Relaxed point defects in BaSb2S4 (P21/c)

Each is one defect in a periodic cell, named by the atoms that it adds and removes. Nearby atoms may have rearranged, and its site needn't be the most stable one. Unless it was free, the lattice is the bulk crystal's, which may come from another functional.

One S vacancy (Ba16S63Sb32, charge +2), loosely relaxed in r2SCAN+rVV10:
111
Lattice="8.9771 -8.211 0.0348 8.9771 8.211 0.0348 -3.9754 0 20.1361" pbc="T T T"
Sb 3.371 2.553 0.13
Sb 12.144 2.878 0.185
Sb 8.383 2.376 0.454
Sb 8.301 -5.807 0.771
S 7.536 -1.338 0.777
S 4.017 -1.802 1.242
S 12.789 -1.423 1.16
S 7.326 6.593 1.218
S 5.201 3.556 1.491
S 9.855 4.081 1.493
S 10.044 -4.212 1.596
S 6.274 -4.686 1.668
Sb 5.474 -0.065 2.35
Sb 14.398 0.033 2.408
Sb 1.312 -0.167 2.531
Sb 10.252 -0.156 2.605
S 8.361 1.38 3.019
S 3.238 1.239 3.142
S 12.139 1.345 3.134
S 8.43 -6.853 3.159
Ba 3.497 -3.735 3.968
Ba 7.847 4.571 3.991
Ba 12.375 -3.664 4.06
Ba 8.023 -3.641 4.133
S 5.734 -1.276 4.414
S 14.557 -1.235 4.465
S 1.224 -1.455 4.58
S 10.204 -1.355 4.739
S 5.71 -5.509 5.49
S 5.644 2.714 5.462
S 10.238 -5.363 5.826
S 10.207 2.906 5.755
Ba 7.929 -7.753 6.101
Ba 7.945 0.538 6.071
Ba 3.45 0.371 6.308
Ba 12.402 0.427 6.32
S 7.554 5.46 7.016
S 3.795 -2.809 7.06
S 12.764 -2.789 7.146
S 7.555 -2.748 7.075
Sb 5.692 -4.28 7.628
Sb 5.693 3.941 7.604
Sb 10.49 4.132 7.843
Sb 10.518 -4.095 7.894
S 0.853 -0.462 8.384
S 9.822 -0.448 8.411
S 6.105 -0.037 8.614
S 15.072 -0.041 8.656
S 3.064 2.444 8.927
S 12.021 2.468 8.923
S 8.516 2.86 9.342
S 8.528 -5.361 9.389
Sb 7.801 -1.652 9.492
Sb 7.791 6.547 9.482
Sb 3.827 -1.27 9.983
Sb 12.788 -1.253 10.009
Sb 1.184 1.272 10.188
Sb 10.155 1.297 10.196
Sb 6.184 -6.535 10.693
Sb 6.179 1.678 10.69
S 5.439 5.39 10.841
S 5.45 -2.835 10.856
S 1.937 -2.443 11.243
S 10.907 -2.441 11.269
S -1.117 0.037 11.536
S 7.866 0.066 11.581
S 4.149 0.476 11.781
S 13.115 0.493 11.81
Sb 3.455 -4.099 12.335
Sb 3.469 4.123 12.318
Sb 8.305 -3.912 12.572
Sb 8.282 4.313 12.568
S 6.446 -5.449 13.138
S 1.218 2.829 13.107
S 6.419 2.781 13.125
S 10.174 2.845 13.146
Ba 1.562 -0.368 13.805
Ba 10.522 -0.34 13.827
Ba 6.025 -0.474 14.115
Ba 6.012 7.752 14.101
S 3.72 -2.848 14.42
S 3.716 5.383 14.4
S 8.309 -2.662 14.711
S 8.287 5.56 14.703
S 3.773 1.388 15.561
S 12.722 1.47 15.581
S -0.648 1.219 15.744
S 8.273 1.272 15.773
Ba 6.013 -4.489 16.04
Ba 5.976 3.717 16.045
Ba 1.519 3.737 16.206
Ba 10.444 3.715 16.257
S 1.852 -1.329 17.028
S 10.785 -1.235 17.002
S 5.617 -1.415 17.145
S 5.573 6.942 17.115
Sb -0.19 -0.045 17.74
Sb 3.81 0.152 17.657
Sb 12.687 0.231 17.665
Sb 8.66 -0.017 17.774
S 7.799 4.592 18.505
S 7.953 -3.874 18.623
S 4.116 4.18 18.633
S 4.269 -4.18 18.737
S 1.258 1.654 18.828
S 10.005 1.709 18.967
Sb 5.774 5.781 19.538
S 6.444 1.268 19.58
Sb 5.891 -2.534 19.663
Sb 1.928 -2.887 20.048
Sb 10.583 -2.705 20.106

One S vacancy (Ba16S63Sb32, charge -2), loosely relaxed in r2SCAN+rVV10:
111
Lattice="8.9771 -8.211 0.0348 8.9771 8.211 0.0348 -3.9754 0 20.1361" pbc="T T T"
Sb 5.767 -2.81 0.08
Sb 12.179 2.773 0.12
Sb 8.625 -5.749 0.459
Sb 8.092 2.461 0.628
S 16.349 -1.301 0.833
S 7.381 -1.222 0.944
S 12.872 -1.639 1.219
S 3.841 -1.543 1.193
S 9.816 4.044 1.521
S 9.838 -3.933 1.636
S 6.033 3.603 1.673
S 5.908 -4.514 1.814
Sb 5.402 0.048 2.332
Sb 14.471 0.012 2.275
Sb 10.225 -0.164 2.518
Sb 1.284 -0.132 2.595
S 8.377 -6.862 3.091
S 12.134 1.278 3.092
S 8.354 1.379 3.086
S 3.15 1.265 3.324
Ba 12.408 -3.773 3.789
Ba 3.496 -3.721 3.795
Ba 7.9 -3.647 4.032
Ba 7.938 4.564 4.041
S 14.661 -1.256 4.359
S 5.664 -1.234 4.396
S 10.201 -1.417 4.638
S 1.231 -1.473 4.663
S 5.662 -5.551 5.509
S 5.671 2.679 5.481
S 10.219 2.839 5.748
S 10.206 -5.352 5.803
Ba 7.932 -7.77 6.016
Ba 7.923 0.443 6.027
Ba 12.411 0.351 6.197
Ba 3.436 0.34 6.31
S 3.793 -2.856 7.017
S 12.752 -2.83 7.017
S 7.535 5.436 7.044
S 7.532 -2.779 7.066
Sb 5.669 -4.329 7.628
Sb 5.658 3.912 7.595
Sb 10.524 -4.09 7.836
Sb 10.532 4.09 7.8
S 0.834 -0.452 8.369
S 9.812 -0.463 8.401
S 6.106 -0.037 8.618
S 15.086 -0.049 8.639
S 12.028 2.396 8.877
S 3.054 2.45 8.911
S 8.525 -5.361 9.399
S 8.523 2.849 9.368
Sb 7.785 -1.677 9.468
Sb 7.789 6.536 9.469
Sb 3.816 -1.275 10.008
Sb 12.81 -1.252 10.027
Sb 1.178 1.271 10.191
Sb 10.144 1.271 10.2
Sb 6.204 -6.532 10.721
Sb 6.195 1.672 10.735
S 5.447 -2.859 10.813
S 5.456 5.364 10.802
S 1.941 -2.422 11.294
S 10.94 -2.408 11.336
S -1.107 0.035 11.553
S 7.875 0.046 11.595
S 4.166 0.452 11.805
S 13.152 0.456 11.843
Sb 3.461 -4.113 12.354
Sb 3.493 4.121 12.359
Sb 8.341 -3.897 12.537
Sb 8.3 4.312 12.606
S 6.452 -5.417 13.11
S 1.237 2.821 13.083
S 6.427 2.78 13.155
S 10.187 2.842 13.201
Ba 1.583 -0.371 14.002
Ba 10.562 -0.343 13.991
Ba 6.049 -0.452 14.201
Ba 6.068 7.806 14.209
S 3.762 -2.868 14.402
S 3.794 5.376 14.42
S 8.353 -2.672 14.65
S 8.287 5.526 14.732
S 3.771 1.421 15.58
S 12.742 1.451 15.623
S 8.299 1.263 15.832
S -0.687 1.355 15.77
Ba 6.05 -4.491 16.104
Ba 6.02 3.628 16.177
Ba 1.55 3.744 16.258
Ba 10.511 3.75 16.407
S 1.931 -1.389 16.979
S 5.903 -1.441 17.078
S 10.836 -1.277 17.085
S 5.645 6.926 17.17
Sb 3.565 0.185 17.742
Sb 12.692 0.172 17.74
Sb 8.435 -0.011 17.903
Sb -0.421 0.28 17.961
S 7.877 4.616 18.535
S 1.558 1.657 18.649
S 4.221 -4.025 18.697
S 7.815 -3.968 18.689
S 4.136 4.194 18.693
S 10.062 1.67 18.984
S 6.536 1.277 19.288
Sb 5.946 -2.4 19.478
Sb 5.847 5.765 19.606
Sb -1.412 2.141 19.969
Sb 10.709 -2.852 20.075

One S vacancy (Ba16S63Sb32, charge +1, atomic moments summing to 0.5 μB), loosely relaxed in r2SCAN+rVV10:
111
Lattice="8.9771 -8.211 0.0348 8.9771 8.211 0.0348 -3.9754 0 20.1361" pbc="T T T"
Sb 12.118 2.83 0.132
Sb 8.142 2.432 0.643
Sb 8.199 -5.805 0.72
S 7.467 -1.321 0.797
S 7.413 6.905 0.849
S 3.96 -1.752 1.24
S 12.86 -1.704 1.274
S 9.953 -4.218 1.527
S 9.843 4.04 1.514
S 6.199 -4.661 1.686
S 6.05 3.595 1.699
Sb 5.455 -0.044 2.331
Sb 14.379 -0.03 2.344
Sb 10.26 -0.182 2.529
Sb 1.303 -0.128 2.497
S 8.386 -6.849 3.13
S 3.226 1.285 3.108
S 8.366 1.336 3.073
S 12.145 1.283 3.121
Ba 3.499 -3.75 3.91
Ba 12.506 -3.726 3.934
Ba 8.027 -3.65 4.105
Ba 7.964 4.573 4.059
S 5.718 -1.275 4.397
S 14.668 -1.249 4.426
S 1.268 -1.401 4.569
S 10.25 -1.416 4.655
S 5.704 -5.518 5.486
S 5.709 2.687 5.499
S 10.267 -5.363 5.775
S 10.24 2.867 5.759
Ba 7.947 -7.742 6.086
Ba 7.963 0.471 6.064
Ba 3.472 0.379 6.269
Ba 12.433 0.374 6.277
S 3.794 -2.817 7.021
S 7.568 5.461 7.048
S 7.555 -2.757 7.062
S 12.784 -2.817 7.066
Sb 5.683 -4.285 7.615
Sb 5.702 3.931 7.62
Sb 10.542 -4.094 7.836
Sb 10.516 4.111 7.833
S 0.859 -0.463 8.386
S 9.829 -0.47 8.42
S 6.105 -0.045 8.616
S 15.086 -0.042 8.653
S 3.071 2.442 8.891
S 12.032 2.432 8.905
S 8.529 -5.356 9.346
S 8.523 2.846 9.331
Sb 7.791 -1.668 9.496
Sb 7.799 6.547 9.492
Sb 3.824 -1.28 9.992
Sb 12.796 -1.262 10.022
Sb 1.181 1.295 10.17
Sb 10.153 1.285 10.199
Sb 6.186 -6.536 10.7
Sb 6.184 1.679 10.701
S 5.444 5.377 10.846
S 5.443 -2.843 10.867
S 1.925 -2.429 11.271
S 10.913 -2.419 11.303
S -1.11 0.051 11.55
S 7.864 0.057 11.585
S 4.145 0.474 11.779
S 13.126 0.479 11.817
Sb 3.461 4.122 12.339
Sb 3.424 -4.099 12.37
Sb 8.291 -3.905 12.574
Sb 8.272 4.309 12.58
S 6.436 -5.449 13.138
S 1.205 2.843 13.124
S 6.409 2.773 13.141
S 10.158 2.84 13.18
Ba 1.539 -0.352 13.861
Ba 10.512 -0.351 13.922
Ba 6.019 -0.448 14.14
Ba 6.02 7.767 14.15
S 3.684 -2.826 14.437
S 3.735 5.385 14.407
S 8.271 -2.663 14.704
S 8.276 5.547 14.705
S 3.74 1.412 15.567
S 12.695 1.436 15.585
S -0.659 1.271 15.792
S 8.254 1.257 15.831
Ba 5.95 -4.502 16.034
Ba 5.972 3.684 16.098
Ba 1.512 3.785 16.236
Ba 10.423 3.71 16.315
S 5.556 -1.382 17.136
S 1.803 -1.271 17.091
S 10.792 -1.256 17.077
S 5.579 6.911 17.141
Sb 3.757 0.209 17.693
Sb 12.665 0.2 17.711
Sb -0.223 0.069 17.844
Sb 8.55 -0.003 17.889
S 7.826 -3.801 18.524
S 7.835 4.594 18.483
S 4.172 -4.137 18.706
S 4.113 4.16 18.677
S 1.215 1.799 18.892
S 10.051 1.673 18.976
S 6.532 1.249 19.419
Sb 5.823 -2.485 19.589
Sb 5.79 5.777 19.556
Sb 1.855 -2.865 20.059
Sb 10.777 -2.836 20.115
Sb -0.908 2.576 20.133

One S vacancy (Ba16S63Sb32, charge -1, atomic moments summing to 0.5 μB), loosely relaxed in r2SCAN+rVV10:
111
Lattice="8.9771 -8.211 0.0348 8.9771 8.211 0.0348 -3.9754 0 20.1361" pbc="T T T"
Sb 5.8 -2.914 0.09
Sb 2.649 2.402 0.051
Sb 12.131 2.803 0.125
Sb 8.609 -5.844 0.529
Sb 8.101 2.46 0.645
S 16.348 -1.291 0.786
S 7.427 -1.342 0.975
S 12.863 -1.672 1.225
S 3.892 -1.621 1.195
S 9.821 4.052 1.525
S 9.971 -4.049 1.603
S 6.06 3.62 1.703
S 5.964 -4.608 1.825
Sb 5.446 -0.006 2.305
Sb 14.433 -0.006 2.277
Sb 10.238 -0.186 2.502
Sb 1.281 -0.233 2.569
S 8.405 -6.908 3.059
S 12.139 1.268 3.08
S 8.367 1.352 3.082
S 3.145 1.238 3.167
Ba 3.52 -3.751 3.814
Ba 12.465 -3.771 3.846
Ba 7.95 -3.656 4.016
Ba 7.966 4.539 4.076
S 5.675 -1.252 4.384
S 14.673 -1.264 4.36
S 10.226 -1.429 4.625
S 1.257 -1.49 4.68
S 5.695 -5.552 5.494
S 5.687 2.664 5.481
S 10.241 2.824 5.744
S 10.229 -5.366 5.765
Ba 7.944 -7.776 6.02
Ba 7.94 0.433 6.031
Ba 12.429 0.351 6.209
Ba 3.444 0.352 6.255
S 3.808 -2.853 7.003
S 7.55 -2.778 7.043
S 12.764 -2.834 7.021
S 7.539 5.435 7.049
Sb 5.691 -4.323 7.613
Sb 5.666 3.905 7.601
Sb 10.528 -4.106 7.814
Sb 10.555 4.09 7.792
S 0.846 -0.46 8.368
S 9.818 -0.467 8.406
S 6.105 -0.041 8.609
S 15.096 -0.046 8.641
S 3.061 2.433 8.879
S 12.044 2.4 8.882
S 8.529 -5.356 9.376
S 8.529 2.854 9.365
Sb 7.781 -1.679 9.47
Sb 7.799 6.534 9.472
Sb 3.824 -1.273 10.01
Sb 12.812 -1.254 10.021
Sb 1.179 1.276 10.173
Sb 10.154 1.275 10.19
Sb 6.207 -6.537 10.714
Sb 6.204 1.677 10.715
S 5.446 -2.851 10.844
S 5.453 5.357 10.8
S 1.926 -2.407 11.3
S 10.932 -2.406 11.323
S -1.101 0.037 11.558
S 7.874 0.044 11.587
S 4.157 0.472 11.795
S 13.155 0.459 11.835
Sb 3.42 -4.089 12.389
Sb 3.484 4.135 12.354
Sb 8.323 -3.89 12.555
Sb 8.288 4.323 12.608
S 6.456 -5.428 13.123
S 1.226 2.842 13.106
S 6.423 2.78 13.15
S 10.173 2.857 13.224
Ba 1.546 -0.339 13.965
Ba 10.546 -0.334 13.965
Ba 6.034 -0.431 14.173
Ba 6.053 7.814 14.208
S 3.705 -2.821 14.442
S 3.783 5.394 14.419
S 8.313 -2.648 14.673
S 8.276 5.55 14.734
S 3.745 1.424 15.597
S 12.71 1.461 15.612
S -0.684 1.343 15.837
S 8.281 1.278 15.839
Ba 5.988 -4.476 16.049
Ba 6.001 3.658 16.151
Ba 1.533 3.789 16.244
Ba 10.471 3.766 16.416
S 5.678 -1.412 17.073
S 1.775 -1.27 17.074
S 10.816 -1.251 17.089
S 5.614 6.94 17.173
Sb 12.676 0.203 17.737
Sb 3.583 0.243 17.759
Sb 8.484 0.013 17.906
Sb -0.278 0.285 18.001
S 7.859 4.622 18.512
S 7.775 -3.909 18.594
S 4.212 -4.115 18.694
S 1.534 1.79 18.718
S 4.128 4.18 18.69
S 10.042 1.657 19.005
S 6.523 1.274 19.313
Sb 5.877 -2.404 19.403
Sb 5.813 5.784 19.591
Sb 10.719 -2.868 20.076

One Ba vacancy (Ba15S64Sb32, charge -2), loosely relaxed in r2SCAN+rVV10:
111
Lattice="8.9771 -8.211 0.0348 8.9771 8.211 0.0348 -3.9754 0 20.1361" pbc="T T T"
Sb 12.149 2.844 0.082
Sb 3.155 2.832 0.199
Sb 8.166 -5.799 0.624
Sb 8.098 2.47 0.637
S 7.448 -1.242 0.693
S 16.448 -1.247 0.74
S 12.938 -1.537 1.062
S 3.922 -1.731 1.209
S 9.853 -4.192 1.463
S 9.836 4.052 1.505
S 6.099 3.65 1.625
S 6.181 -4.542 1.75
Sb 5.346 -0.004 2.321
Sb 14.409 0.058 2.281
Sb 1.31 -0.255 2.464
Sb 10.22 -0.188 2.558
S 8.468 -6.875 3.039
S 3.158 1.267 3.028
S 12.156 1.284 3.076
S 8.359 1.378 3.063
Ba 3.523 -3.75 3.857
Ba 8.162 -3.701 4.111
Ba 7.836 4.569 4.058
S 14.707 -1.18 4.328
S 5.699 -1.266 4.371
S 1.253 -1.478 4.603
S 10.171 -1.332 4.691
S 5.728 -5.523 5.476
S 5.682 2.673 5.567
S 10.245 2.856 5.728
S 10.199 -5.459 5.859
Ba 7.945 -7.797 6.016
Ba 7.938 0.479 6.063
Ba 12.464 0.271 6.155
Ba 3.438 0.42 6.177
S 3.807 -2.835 7.014
S 7.547 -2.755 7.067
S 7.564 5.437 7.07
S 12.796 -2.83 7.271
Sb 5.7 -4.31 7.604
Sb 5.713 3.871 7.667
Sb 10.553 4.084 7.794
Sb 10.56 -4.158 7.853
S 0.822 -0.459 8.415
S 9.833 -0.492 8.429
S 6.115 -0.075 8.649
S 15.077 -0.061 8.662
S 3.062 2.373 8.936
S 12.05 2.37 8.85
S 8.546 2.828 9.369
S 8.528 -5.343 9.506
Sb 7.814 -1.694 9.5
Sb 7.793 6.529 9.483
Sb 3.828 -1.279 10.01
Sb 12.801 -1.305 10.01
Sb 1.164 1.256 10.237
Sb 10.191 1.264 10.197
Sb 6.163 -6.547 10.745
Sb 6.224 1.656 10.712
S 5.439 -2.862 10.865
S 5.437 5.381 10.937
S 1.933 -2.419 11.31
S 10.91 -2.448 11.33
S -1.129 0.027 11.581
S 7.895 0.03 11.612
S 4.171 0.459 11.798
S 13.112 0.479 11.849
Sb 3.448 -4.095 12.389
Sb 3.46 4.111 12.39
Sb 8.307 -3.904 12.606
Sb 8.295 4.307 12.596
S 6.425 2.772 13.147
S 6.421 -5.428 13.153
S 1.193 2.838 13.204
S 10.175 2.841 13.206
Ba 1.54 -0.346 13.943
Ba 10.53 -0.355 13.96
Ba 6.03 -0.435 14.174
Ba 6.004 7.761 14.158
S 3.733 -2.838 14.449
S 3.722 5.36 14.459
S 8.282 -2.661 14.739
S 8.277 5.548 14.716
S 3.723 1.443 15.556
S 12.714 1.454 15.57
S -0.708 1.265 15.813
S 8.284 1.267 15.816
Ba 6 -4.544 16.121
Ba 6.001 3.647 16.123
Ba 10.463 3.749 16.358
Ba 1.483 3.755 16.363
S 1.823 -1.271 17.065
S 5.582 -1.33 17.126
S 10.821 -1.249 17.087
S 5.595 6.888 17.119
Sb 3.704 0.191 17.687
Sb 12.7 0.205 17.697
Sb -0.431 0.014 17.888
Sb 8.529 0.024 17.909
S 7.853 -3.674 18.508
S 7.881 4.596 18.451
S 4.125 -4.084 18.632
S 4.154 4.145 18.635
S 10.083 1.701 18.948
S 1.076 1.671 18.973
S 6.574 1.282 19.315
S -2.417 1.231 19.429
Sb 5.791 -2.471 19.58
Sb 5.789 5.77 19.568
Sb 10.782 -2.767 20.024
Sb 1.86 -2.851 20.062

One Sb vacancy (Ba16S64Sb31, charge -3), loosely relaxed in r2SCAN+rVV10:
111
Lattice="8.9771 -8.211 0.0348 8.9771 8.211 0.0348 -3.9754 0 20.1361" pbc="T T T"
Sb 12.19 2.801 0.134
Sb 8.233 -5.584 0.471
Sb 8.116 2.451 0.651
S 7.491 6.979 0.815
S 7.402 -1.291 0.95
S 12.942 -1.61 1.219
S 3.836 -1.667 1.285
S 9.867 -3.995 1.368
S 9.83 4.059 1.522
S 6.091 -4.589 1.662
S 6.114 3.675 1.706
Sb 5.458 -0.06 2.226
Sb 14.509 0.029 2.318
Sb 10.304 -0.196 2.448
Sb 1.255 -0.055 2.514
S 3.142 1.346 3.138
S 8.436 1.343 3.066
S 12.18 1.283 3.101
S 8.321 -6.832 3.158
Ba 12.447 -3.762 3.759
Ba 3.534 -3.713 3.778
Ba 8.028 -3.658 3.935
Ba 7.994 4.578 4.058
S 5.714 -1.276 4.361
S 14.686 -1.27 4.388
S 1.267 -1.442 4.587
S 10.263 -1.434 4.605
S 5.706 -5.536 5.472
S 5.717 2.686 5.471
S 10.244 -5.345 5.778
S 10.247 2.844 5.753
Ba 7.968 -7.77 6.033
Ba 7.944 0.409 5.983
Ba 3.452 0.361 6.147
Ba 12.44 0.351 6.193
S 3.805 -2.84 6.994
S 7.58 -2.788 7.021
S 12.785 -2.833 7.016
S 7.564 5.446 7.075
Sb 5.7 -4.311 7.581
Sb 5.684 3.909 7.592
Sb 10.545 -4.107 7.826
Sb 10.568 4.085 7.81
S 0.857 -0.479 8.393
S 9.81 -0.468 8.391
S 6.102 -0.069 8.597
S 15.087 -0.02 8.678
S 3.078 2.407 8.864
S 12.053 2.383 8.89
S 8.541 -5.377 9.342
S 8.538 2.844 9.373
Sb 7.788 -1.693 9.451
Sb 7.777 6.547 9.498
Sb 3.82 -1.31 10.023
Sb 12.811 -1.264 10.039
Sb 1.192 1.279 10.17
Sb 10.148 1.255 10.201
Sb 6.192 1.646 10.725
Sb 6.19 -6.526 10.813
S 5.443 5.348 10.813
S 5.452 -2.87 10.871
S 1.936 -2.433 11.336
S 10.909 -2.394 11.351
S -1.096 0.048 11.595
S 7.869 0.017 11.587
S 4.162 0.441 11.8
S 13.145 0.449 11.862
Sb 3.436 -4.119 12.438
Sb 3.411 4.109 12.391
Sb 8.273 -3.923 12.631
Sb 8.286 4.287 12.597
S 6.417 2.749 13.136
S 6.403 -5.439 13.242
S 1.207 2.82 13.156
S 10.161 2.802 13.195
Ba 1.573 -0.382 14.021
Ba 10.504 -0.383 14.07
Ba 5.999 -0.488 14.241
Ba 6.048 7.8 14.239
S 3.737 5.359 14.444
S 3.714 -2.891 14.496
S 8.288 -2.7 14.729
S 8.264 5.509 14.717
S 3.746 1.41 15.575
S 12.706 1.412 15.591
S -0.627 1.222 15.797
S 8.216 1.219 15.873
Ba 5.968 3.63 16.13
Ba 5.997 -4.528 16.448
Ba 1.508 3.674 16.384
Ba 10.421 3.665 16.41
S 1.853 -1.324 17.092
S 5.555 6.852 17.139
S 5.672 -1.37 17.195
S 10.775 -1.304 17.169
Sb 3.825 0.073 17.706
Sb 12.652 0.175 17.732
Sb -0.359 0.034 17.928
Sb 8.33 -0.101 17.961
S 8.186 -3.535 18.363
S 7.854 4.54 18.469
S 3.756 -4.152 18.613
S 4.159 4.15 18.689
S 1.138 1.631 19.032
S 9.972 1.561 19.005
S 6.527 -6.741 19.107
S 6.534 1.237 19.459
Sb 5.844 5.769 19.582
Sb 1.911 -2.839 20
Sb 8.096 -5.166 20.131
Sb 10.82 -2.757 20.058

One Sb vacancy (Ba16S64Sb31, charge -2, atomic moments summing to 0.7 μB), relaxed in r2SCAN+rVV10:
111
Lattice="8.9771 -8.211 0.0348 8.9771 8.211 0.0348 -3.9754 0 20.1361" pbc="T T T"
Sb 12.189 2.789 0.129
Sb 8.24 -5.589 0.506
Sb 8.116 2.461 0.653
S 7.492 6.983 0.837
S 7.439 -1.324 0.99
S 12.936 -1.602 1.218
S 9.856 -3.945 1.332
S 3.846 -1.702 1.294
S 9.832 4.057 1.523
S 6.103 -4.609 1.617
S 6.089 3.669 1.692
Sb 5.438 -0.077 2.241
Sb 14.493 0.031 2.316
Sb 10.301 -0.175 2.455
Sb 1.285 -0.073 2.486
S 8.373 -6.808 3.116
S 3.192 1.338 3.108
S 12.181 1.293 3.109
S 8.416 1.35 3.067
Ba 3.512 -3.73 3.817
Ba 12.472 -3.731 3.798
Ba 8.02 -3.636 3.949
Ba 7.984 4.582 4.054
S 5.705 -1.26 4.367
S 14.695 -1.25 4.387
S 1.273 -1.414 4.564
S 10.261 -1.421 4.599
S 5.711 -5.527 5.451
S 5.712 2.69 5.468
S 10.254 -5.343 5.745
S 10.24 2.852 5.753
Ba 7.968 -7.751 6.033
Ba 7.951 0.432 6.007
Ba 3.457 0.369 6.182
Ba 12.44 0.36 6.211
S 3.799 -2.837 6.99
S 7.573 -2.775 7.01
S 12.784 -2.824 7.012
S 7.564 5.456 7.063
Sb 5.699 -4.301 7.568
Sb 5.685 3.92 7.589
Sb 10.542 -4.108 7.81
Sb 10.554 4.085 7.821
S 0.859 -0.478 8.382
S 9.814 -0.476 8.396
S 6.096 -0.068 8.602
S 15.084 -0.016 8.675
S 3.079 2.415 8.85
S 12.051 2.388 8.888
S 8.54 -5.374 9.316
S 8.533 2.838 9.359
Sb 7.785 -1.69 9.459
Sb 7.776 6.551 9.493
Sb 3.819 -1.314 10.034
Sb 12.808 -1.269 10.046
Sb 1.189 1.283 10.155
Sb 10.149 1.255 10.198
Sb 6.187 1.643 10.728
Sb 6.19 -6.528 10.805
S 5.449 5.351 10.822
S 5.452 -2.874 10.882
S 1.935 -2.437 11.345
S 10.908 -2.398 11.357
S 7.87 0.014 11.585
S -1.09 0.051 11.586
S 4.156 0.443 11.804
S 13.145 0.452 11.858
Sb 3.44 -4.118 12.444
Sb 3.417 4.109 12.394
Sb 8.276 -3.933 12.644
Sb 8.285 4.278 12.6
S 6.416 2.741 13.145
S 6.409 -5.45 13.25
S 1.211 2.813 13.168
S 10.162 2.792 13.191
Ba 1.574 -0.393 14.014
Ba 10.508 -0.393 14.063
Ba 6 -0.499 14.237
Ba 6.049 7.785 14.224
S 3.71 -2.894 14.513
S 3.741 5.353 14.452
S 8.289 -2.707 14.746
S 8.268 5.505 14.722
S 3.744 1.397 15.595
S 12.714 1.405 15.597
S -0.624 1.217 15.812
S 8.214 1.205 15.872
Ba 5.979 3.625 16.134
Ba 5.994 -4.523 16.422
Ba 10.41 3.638 16.378
Ba 1.517 3.678 16.374
S 1.837 -1.329 17.126
S 5.568 6.849 17.139
S 5.66 -1.382 17.21
S 10.777 -1.31 17.172
Sb 3.828 0.074 17.715
Sb 12.656 0.167 17.729
Sb -0.374 0.017 17.923
Sb 8.331 -0.1 17.958
S 8.191 -3.534 18.382
S 7.883 4.551 18.48
S 3.716 -4.186 18.626
S 4.159 4.16 18.69
S 9.973 1.553 19.003
S 6.484 -6.732 19.08
S 1.105 1.612 19.08
S 6.524 1.253 19.426
Sb 5.851 5.768 19.575
Sb 1.935 -2.82 19.991
Sb 8.072 -5.191 20.102
Sb 10.823 -2.741 20.052

One interstitial S atom (Ba16S65Sb32, charge -2), relaxed in r2SCAN+rVV10:
113
Lattice="8.9771 -8.211 0.0348 8.9771 8.211 0.0348 -3.9754 0 20.1361" pbc="T T T"
Sb 3.194 2.886 0.11
Sb 5.984 5.424 0.295
Sb 8.278 -5.767 0.694
S 7.443 -1.255 0.707
Sb 8.228 2.397 0.728
S 3.912 -1.728 1.241
S 12.936 -1.733 1.494
S 9.92 -4.064 1.603
S 9.904 4.004 1.56
S 6.156 -4.571 1.775
S 6.078 3.32 1.784
S 7.494 6.337 1.998
Sb 5.364 -0.056 2.385
Sb 1.293 -0.292 2.53
Sb 10.362 -0.246 2.586
Sb 14.509 -0.132 2.622
S 8.485 -6.878 3.121
S 8.42 1.218 3.107
S 3.191 1.191 3.188
S 12.195 1.237 3.212
Ba 3.509 -3.828 3.843
Ba 12.515 -3.824 3.987
Ba 8.014 -3.705 4.144
Ba 7.989 4.31 4.219
S 5.692 -1.343 4.43
S 1.264 -1.526 4.655
S 10.282 -1.503 4.702
S 14.566 -1.293 4.75
S 5.716 -5.604 5.478
S 5.676 2.56 5.598
S 10.259 -5.42 5.835
S 10.267 2.769 5.84
Ba 7.97 -7.833 6.054
Ba 7.972 0.35 6.085
Ba 3.456 0.254 6.334
Ba 12.389 0.345 6.382
S 3.784 -2.931 7.004
S 12.779 -2.927 7.132
S 7.523 -2.845 7.12
S 7.551 5.349 7.143
Sb 5.665 -4.392 7.618
Sb 5.691 3.814 7.72
Sb 10.529 -4.146 7.893
Sb 10.522 4.058 7.887
S 0.848 -0.474 8.391
S 9.862 -0.496 8.405
S 6.094 -0.06 8.599
S 15.133 -0.062 8.646
S 3.048 2.383 8.953
S 12.039 2.423 9.011
S 8.531 -5.394 9.426
S 8.504 2.796 9.367
Sb 7.811 6.501 9.545
Sb 7.623 -1.765 9.57
Sb 12.813 -1.309 9.914
Sb 3.709 -1.439 10.083
Sb 1.172 1.221 10.222
Sb 10.136 1.204 10.17
Sb 6.186 -6.549 10.679
S 5.509 -2.954 10.704
Sb 6.13 1.605 10.699
S 5.459 5.323 10.743
S 10.939 -2.472 11.199
S 1.919 -2.49 11.377
S -1.143 0.029 11.582
S 7.783 0.001 11.63
S 13.124 0.397 11.73
S 4.126 0.386 11.799
Sb 3.453 4.099 12.326
Sb 8.175 4.399 12.509
Sb 8.299 -3.87 12.555
Sb 3.393 -4.492 12.8
S 6.479 -5.414 13.121
S 6.37 2.814 13.115
S 1.21 2.872 13.142
S 9.982 2.876 13.213
Ba 10.45 -0.289 13.742
Ba 1.512 -0.352 13.887
Ba 5.955 7.864 14.137
Ba 5.966 -0.413 14.208
S 3.71 5.411 14.352
S 3.665 -2.794 14.532
S 8.191 5.615 14.647
S 8.231 -2.647 14.686
S 12.593 1.91 14.815
S 3.68 1.478 15.569
S -0.726 1.308 15.782
S 8.172 1.321 15.772
Ba 5.929 -4.523 16.119
Ba 5.928 3.718 16.125
Ba 1.458 3.839 16.307
Ba 10.364 3.805 16.322
S 10.753 -1.123 16.749
S 1.784 -1.229 17.066
S 5.534 6.953 17.081
S 5.547 -1.302 17.168
Sb 12.569 0.328 17.476
Sb 3.678 0.236 17.701
Sb -0.396 0.044 17.839
Sb 8.576 0.1 17.831
S 7.792 4.714 18.417
S 7.89 -3.598 18.504
S 4.163 -4.044 18.715
S 4.059 4.192 18.74
S 10.07 1.816 18.843
S 1.083 1.729 18.915
S 6.578 1.321 19.295
S 6.542 -6.909 19.497
Sb 5.567 6.039 19.483
Sb 5.793 -2.387 19.622
S 12.476 -0.423 19.755
Sb 1.848 -2.886 20.099
Sb 8.098 2.988 20.164
